Relaxed surfaces of RaCu2TiS4 (Ama2)

Miller indices refer to the conventional cell with roughly a = 7.3 Å, b = 18.1 Å, c = 5.4 Å. A slab's termination, or an adsorbate's site, needn't be the most stable one. Unless it was free, the lattice is the bulk crystal's, which may come from another functional.

A (010) slab (8 Cu, 4 Ra, 16 S and 4 Ti atoms), relaxed in r2SCAN+rVV10:
32
Lattice="5.4105 0 0 0 7.2831 0 0 0 32.6316" pbc="T T F"
S 2.674 1.821 7.926
Ra 2.609 5.462 8.893
Ti 4.055 1.821 9.679
Cu 1.361 1.821 9.79
S 5.371 3.685 9.788
S 5.371 7.24 9.788
S 2.788 1.821 11.605
Cu 4.204 0.004 11.775
Cu 4.204 3.637 11.775
S 2.785 5.462 11.991
S 5.404 0.022 13.741
S 5.404 3.62 13.741
Cu 1.378 5.462 13.788
Ti 4.096 5.462 13.844
Ra 2.705 1.821 14.907
S 2.725 5.462 15.66
S 0.02 1.821 16.971
Ra 0 5.462 17.724
Ti 1.391 1.821 18.788
Cu 4.083 1.821 18.843
S 2.698 3.663 18.89
S 2.698 7.261 18.89
S 0.079 1.821 20.641
Cu 1.499 3.646 20.857
Cu 1.499 7.279 20.857
S 0.083 5.462 21.026
S 2.666 0.043 22.844
S 2.666 3.599 22.844
Cu 4.066 5.462 22.842
Ti 1.35 5.462 22.953
Ra 5.315 1.821 23.739
S 5.379 5.462 24.706

A (010) slab (12 Cu, 6 Ra, 24 S and 6 Ti atoms), relaxed in r2SCAN+rVV10 with the first 18 atoms held:
48
Lattice="5.4105 0 0 0 7.2831 0 0 0 41.6625" pbc="T T F"
S 2.694 5.462 15.641
S 5.399 1.821 16.991
Ra 5.391 5.462 17.672
Ti 1.366 1.821 18.801
Cu 4.071 1.821 18.887
S 2.683 3.661 18.868
S 2.683 7.264 18.868
S 0.079 1.821 20.685
Cu 1.488 0 20.831
Cu 1.488 3.642 20.831
S 0.079 5.462 20.978
S 2.683 0.02 22.794
S 2.683 3.622 22.794
Cu 4.071 5.462 22.775
Ti 1.366 5.462 22.862
Ra 5.391 1.821 23.99
S 5.399 5.462 24.672
S 2.694 1.821 26.022
S 2.644 1.821 7.92
Ra 2.58 5.462 8.881
Ti 4.026 1.821 9.673
Cu 1.332 1.821 9.786
S 5.343 3.685 9.781
S 5.343 7.24 9.781
S 2.759 1.821 11.6
Cu 4.176 0.006 11.767
Cu 4.176 3.636 11.767
S 2.757 5.462 11.976
S 5.374 0.023 13.735
S 5.374 3.619 13.735
Cu 1.347 5.462 13.771
Ti 4.067 5.462 13.829
Ra 2.678 1.821 14.92
Ra 2.678 5.462 26.742
Ti 4.067 1.821 27.834
Cu 1.347 1.821 27.892
S 5.374 3.664 27.927
S 5.374 7.261 27.927
S 2.757 1.821 29.686
Cu 4.176 3.647 29.895
Cu 4.176 7.277 29.895
S 2.759 5.462 30.062
S 5.343 0.043 31.882
S 5.343 3.599 31.882
Cu 1.332 5.462 31.877
Ti 4.026 5.462 31.99
Ra 2.58 1.821 32.782
S 2.644 5.462 33.742
